Relaxed structures from a DFT study of a kink in the step along [011] on the (100) surface of Ag (Fm-3m); unreconstructed, from the vicinal (29 -5 3) surface with kinks 11.5 Å apart and terraces 10.4 Å wide

They can include metastable forms, forms that only their symmetry keeps from distorting, and reference structures, such as a clean host or a free molecule. Many lattices were held, and may come from another functional.

A slab (22 Ag atoms), relaxed in PBEsol:
22
Lattice="2.8675 0 0 1.4338 10.2391 0 0 0 23.9" pbc="T T F"
Ag 1.434 1.26 6.112
Ag 1.434 4.029 6.622
Ag 1.434 6.799 7.187
Ag 1.434 9.61 7.659
Ag 2.868 2.208 8.298
Ag 2.868 5.015 8.855
Ag 2.868 7.848 9.389
Ag 1.434 0.398 9.97
Ag 1.434 3.208 10.547
Ag 1.434 6.026 11.098
Ag 1.434 8.835 11.657
Ag 2.868 1.404 12.243
Ag 2.868 4.213 12.802
Ag 2.868 7.032 13.353
Ag 2.868 9.841 13.93
Ag 1.434 2.391 14.511
Ag 1.434 5.224 15.045
Ag 1.434 8.032 15.602
Ag 2.868 0.629 16.241
Ag 2.868 3.44 16.713
Ag 2.868 6.21 17.278
Ag 2.868 8.979 17.788

A slab (4 Ag atoms), relaxed in PBEsol:
4
Lattice="2.8675 0 0 0 2.8675 0 0 0 18.1" pbc="T T F"
Ag 0 0 6.049
Ag 1.434 1.434 8.033
Ag 0 0 10.067
Ag 1.434 1.434 12.051

A slab (5 Ag atoms), relaxed in PBEsol:
5
Lattice="2.8675 0 0 0 2.8675 0 0 0 20.1" pbc="T T F"
Ag 0 0 6.037
Ag 1.434 1.434 8.019
Ag 0 0 10.05
Ag 1.434 1.434 12.081
Ag 0 0 14.063

A slab (6 Ag atoms), relaxed in PBEsol:
6
Lattice="2.8675 0 0 0 2.8675 0 0 0 22.1" pbc="T T F"
Ag 0 0 6.017
Ag 1.434 1.434 8.004
Ag 0 0 10.034
Ag 1.434 1.434 12.066
Ag 0 0 14.096
Ag 1.434 1.434 16.083

A slab (7 Ag atoms), relaxed in PBEsol:
7
Lattice="2.8675 0 0 0 2.8675 0 0 0 24.2" pbc="T T F"
Ag 0 0 6.056
Ag 1.434 1.434 8.042
Ag 0 0 10.073
Ag 1.434 1.434 12.1
Ag 0 0 14.127
Ag 1.434 1.434 16.158
Ag 0 0 18.144

A slab (8 Ag atoms), relaxed in PBEsol:
8
Lattice="2.8675 0 0 0 2.8675 0 0 0 26.2" pbc="T T F"
Ag 0 0 6.044
Ag 1.434 1.434 8.03
Ag 0 0 10.06
Ag 1.434 1.434 12.088
Ag 0 0 14.112
Ag 1.434 1.434 16.14
Ag 0 0 18.17
Ag 1.434 1.434 20.156

A slab (9 Ag atoms), relaxed in PBEsol:
9
Lattice="2.8675 0 0 0 2.8675 0 0 0 28.2" pbc="T T F"
Ag 0 0 6.032
Ag 1.434 1.434 8.018
Ag 0 0 10.048
Ag 1.434 1.434 12.075
Ag 0 0 14.1
Ag 1.434 1.434 16.125
Ag 0 0 18.152
Ag 1.434 1.434 20.182
Ag 0 0 22.168

A slab (10 Ag atoms), relaxed in PBEsol:
10
Lattice="2.8675 0 0 0 2.8675 0 0 0 30.2" pbc="T T F"
Ag 0 0 6.026
Ag 1.434 1.434 8.011
Ag 0 0 10.04
Ag 1.434 1.434 12.067
Ag 0 0 14.089
Ag 1.434 1.434 16.111
Ag 0 0 18.133
Ag 1.434 1.434 20.16
Ag 0 0 22.189
Ag 1.434 1.434 24.174

A slab (11 Ag atoms), relaxed in PBEsol:
11
Lattice="2.8675 0 0 0 2.8675 0 0 0 32.3" pbc="T T F"
Ag 0 0 6.062
Ag 1.434 1.434 8.047
Ag 0 0 10.077
Ag 1.434 1.434 12.104
Ag 0 0 14.128
Ag 1.434 1.434 16.15
Ag 0 0 18.172
Ag 1.434 1.434 20.196
Ag 0 0 22.223
Ag 1.434 1.434 24.253
Ag 0 0 26.238

A slab (12 Ag atoms), relaxed in PBEsol:
12
Lattice="2.8675 0 0 0 2.8675 0 0 0 34.3" pbc="T T F"
Ag 0 0 6.047
Ag 1.434 1.434 8.032
Ag 0 0 10.062
Ag 1.434 1.434 12.089
Ag 0 0 14.113
Ag 1.434 1.434 16.138
Ag 0 0 18.162
Ag 1.434 1.434 20.187
Ag 0 0 22.211
Ag 1.434 1.434 24.238
Ag 0 0 26.268
Ag 1.434 1.434 28.253

A slab (13 Ag atoms), relaxed in PBEsol:
13
Lattice="2.8675 0 0 0 2.8675 0 0 0 36.3" pbc="T T F"
Ag 0 0 6.03
Ag 1.434 1.434 8.016
Ag 0 0 10.047
Ag 1.434 1.434 12.075
Ag 0 0 14.1
Ag 1.434 1.434 16.126
Ag 0 0 18.15
Ag 1.434 1.434 20.174
Ag 0 0 22.2
Ag 1.434 1.434 24.225
Ag 0 0 26.253
Ag 1.434 1.434 28.284
Ag 0 0 30.27

A slab (89 Ag atoms), relaxed in PBEsol:
89
Lattice="11.8231 0 0 1.0432 10.2863 0 0 0 24.1" pbc="T T F"
Ag 7.266 0.919 6.167
Ag 4.521 1.595 6.288
Ag 1.757 2.279 6.414
Ag 10.799 2.95 6.529
Ag 8.01 3.6 6.638
Ag 5.223 4.285 6.759
Ag 2.439 4.969 6.893
Ag 11.479 5.648 7.024
Ag 8.693 6.317 7.144
Ag 5.908 6.982 7.27
Ag 3.127 7.665 7.409
Ag 12.173 8.343 7.547
Ag 9.395 9.031 7.626
Ag 6.596 9.677 7.739
Ag 2.774 0.078 7.875
Ag 11.834 0.756 8.008
Ag 9.096 1.445 8.168
Ag 6.276 2.174 8.385
Ag 3.479 2.856 8.518
Ag 0.686 3.535 8.643
Ag 9.727 4.224 8.773
Ag 6.955 4.915 8.906
Ag 4.176 5.59 9.038
Ag 1.391 6.267 9.172
Ag 10.424 6.961 9.296
Ag 7.649 7.645 9.424
Ag 4.873 8.323 9.556
Ag 2.094 9.002 9.694
Ag 11.136 9.676 9.833
Ag 7.314 0.066 9.982
Ag 4.527 0.737 10.122
Ag 1.742 1.42 10.26
Ag 10.783 2.099 10.393
Ag 8.011 2.785 10.538
Ag 5.221 3.471 10.681
Ag 2.431 4.157 10.819
Ag 11.469 4.839 10.954
Ag 8.69 5.527 11.094
Ag 5.908 6.207 11.229
Ag 3.132 6.89 11.362
Ag 12.177 7.568 11.499
Ag 9.394 8.245 11.633
Ag 6.608 8.924 11.769
Ag 3.823 9.606 11.909
Ag 0 0 12.05
Ag 9.044 0.68 12.191
Ag 6.258 1.362 12.331
Ag 3.473 2.041 12.467
Ag 0.69 2.719 12.601
Ag 9.734 3.396 12.738
Ag 6.958 4.08 12.871
Ag 4.177 4.76 13.006
Ag 1.398 5.447 13.146
Ag 10.436 6.129 13.281
Ag 7.645 6.815 13.419
Ag 4.856 7.501 13.562
Ag 2.083 8.187 13.707
Ag 11.125 8.866 13.84
Ag 8.34 9.549 13.978
Ag 5.552 10.221 14.118
Ag 1.73 0.611 14.267
Ag 10.772 1.284 14.406
Ag 7.993 1.963 14.544
Ag 5.218 2.641 14.676
Ag 2.442 3.325 14.804
Ag 11.475 4.019 14.928
Ag 8.69 4.696 15.062
Ag 5.911 5.372 15.194
Ag 3.14 6.062 15.327
Ag 12.18 6.751 15.457
Ag 9.387 7.43 15.582
Ag 6.59 8.112 15.715
Ag 3.77 8.841 15.932
Ag 1.032 9.53 16.092
Ag 10.092 10.208 16.225
Ag 6.27 0.609 16.361
Ag 3.471 1.256 16.474
Ag 0.693 1.943 16.553
Ag 9.74 2.621 16.691
Ag 6.958 3.304 16.83
Ag 4.173 3.97 16.956
Ag 1.387 4.638 17.076
Ag 10.427 5.318 17.207
Ag 7.644 6.001 17.341
Ag 4.856 6.686 17.462
Ag 2.068 7.336 17.571
Ag 11.11 8.007 17.686
Ag 8.346 8.691 17.812
Ag 5.6 9.367 17.933

A slab (16 Ag atoms), relaxed in PBEsol:
16
Lattice="2.8675 0 0 1.4338 10.2391 0 0 0 20.5" pbc="T T F"
Ag 1.434 9.709 6.099
Ag 2.868 2.24 6.607
Ag 2.868 5.009 7.147
Ag 2.868 7.808 7.624
Ag 1.434 0.42 8.283
Ag 1.434 3.232 8.843
Ag 1.434 6.04 9.371
Ag 1.434 8.825 9.95
Ag 2.868 1.414 10.55
Ag 2.868 4.199 11.129
Ag 2.868 7.007 11.657
Ag 2.868 9.819 12.217
Ag 1.434 2.431 12.876
Ag 1.434 5.23 13.353
Ag 1.434 7.999 13.893
Ag 2.868 0.531 14.401

A slab (68 Ag atoms), relaxed in PBEsol:
68
Lattice="11.8231 0 0 1.0432 10.2863 0 0 0 21.2" pbc="T T F"
Ag 1.696 8.079 6.165
Ag 10.779 8.747 6.271
Ag 8.017 9.428 6.398
Ag 5.239 10.106 6.519
Ag 1.405 0.48 6.64
Ag 10.44 1.158 6.766
Ag 7.655 1.838 6.897
Ag 4.87 2.52 7.03
Ag 2.083 3.186 7.154
Ag 11.125 3.845 7.281
Ag 8.348 4.527 7.412
Ag 5.57 5.213 7.544
Ag 2.79 5.898 7.616
Ag 11.81 6.543 7.73
Ag 9.036 7.233 7.87
Ag 6.276 7.92 8.009
Ag 3.533 8.609 8.164
Ag 12.529 9.331 8.379
Ag 9.736 10.007 8.512
Ag 5.909 0.404 8.638
Ag 3.125 1.095 8.773
Ag 0.346 1.783 8.917
Ag 9.385 2.457 9.049
Ag 6.604 3.139 9.178
Ag 3.814 3.836 9.299
Ag 1.039 4.515 9.429
Ag 10.09 5.188 9.555
Ag 7.311 5.866 9.691
Ag 4.53 6.541 9.821
Ag 1.752 7.21 9.958
Ag 10.785 7.881 10.103
Ag 8.006 8.57 10.249
Ag 5.227 9.256 10.38
Ag 2.443 9.943 10.522
Ag 10.423 0.343 10.678
Ag 7.64 1.03 10.82
Ag 4.861 1.716 10.951
Ag 2.081 2.406 11.097
Ag 11.114 3.076 11.242
Ag 8.336 3.745 11.379
Ag 5.555 4.42 11.509
Ag 2.777 5.098 11.645
Ag 11.827 5.771 11.771
Ag 9.053 6.45 11.901
Ag 6.262 7.147 12.022
Ag 3.482 7.829 12.151
Ag 12.52 8.503 12.283
Ag 9.742 9.191 12.427
Ag 6.957 9.882 12.562
Ag 3.131 0.279 12.688
Ag 0.338 0.955 12.821
Ag 9.333 1.677 13.036
Ag 6.591 2.367 13.191
Ag 3.831 3.053 13.33
Ag 1.056 3.743 13.47
Ag 10.077 4.389 13.584
Ag 7.297 5.073 13.656
Ag 4.519 5.759 13.788
Ag 1.741 6.441 13.919
Ag 10.784 7.1 14.046
Ag 7.996 7.766 14.17
Ag 5.212 8.448 14.303
Ag 2.427 9.128 14.434
Ag 11.462 9.806 14.56
Ag 7.627 0.18 14.681
Ag 4.849 0.858 14.802
Ag 2.088 1.539 14.929
Ag 11.17 2.207 15.035
